Relaxed structures: Cr6PdGa

In Cr6PdGa, every Cr atom was replaced by V or Zr. Each began in the structure of Cr6PdGa, and the atoms and the lattice relaxed within its symmetry.

Cr6PdGa (Pm-3), relaxed in PBEsol (GPAW):
{"group": "Pm-3", "cell": {"a": 4.574}, "sites": [["Cr", "6f", 0, 0.5, 0.2593], ["Ga", "1b", 0.5, 0.5, 0.5], ["Pd", "1a", 0, 0, 0]]}

Cr6PdGa (Pm-3), relaxed in TM (VASP):
{"group": "Pm-3", "cell": {"a": 4.569}, "sites": [["Cr", "6f", 0, 0.5, 0.2608], ["Ga", "1b", 0.5, 0.5, 0.5], ["Pd", "1a", 0, 0, 0]]}

V6PdGa (Pm-3), spin-polarized, relaxed in PBEsol (GPAW):
{"group": "Pm-3", "cell": {"a": 4.751}, "sites": [["Ga", "1b", 0.5, 0.5, 0.5], ["Pd", "1a", 0, 0, 0], ["V", "6f", 0, 0.5, 0.2487]]}

Zr6PdGa (Pm-3), relaxed in PBEsol (GPAW):
{"group": "Pm-3", "cell": {"a": 5.405}, "sites": [["Ga", "1b", 0.5, 0.5, 0.5], ["Pd", "1a", 0, 0, 0], ["Zr", "6f", 0, 0.5, 0.2484]]}

Zr6PdGa (Pm-3), relaxed in TM (VASP):
{"group": "Pm-3", "cell": {"a": 5.448}, "sites": [["Ga", "1b", 0.5, 0.5, 0.5], ["Pd", "1a", 0, 0, 0], ["Zr", "6f", 0, 0.5, 0.2485]]}

V6PdGa (Pm-3), held on the lattice of Cr6PdGa, relaxed in r2SCAN (VASP):
{"group": "Pm-3", "cell": {"a": 4.581}, "sites": [["Ga", "1b", 0.5, 0.5, 0.5], ["Pd", "1a", 0, 0, 0], ["V", "6f", 0, 0.5, 0.2498]]}

V6PdGa (Pm-3), held on the lattice of Cr6PdGa, relaxed in PBEsol (GPAW):
{"group": "Pm-3", "cell": {"a": 4.574}, "sites": [["Ga", "1b", 0.5, 0.5, 0.5], ["Pd", "1a", 0, 0, 0], ["V", "6f", 0, 0.5, 0.2493]]}

V6PdGa (Pm-3), held on the lattice of Cr6PdGa, relaxed in TM (VASP):
{"group": "Pm-3", "cell": {"a": 4.571}, "sites": [["Ga", "1b", 0.5, 0.5, 0.5], ["Pd", "1a", 0, 0, 0], ["V", "6f", 0, 0.5, 0.2496]]}
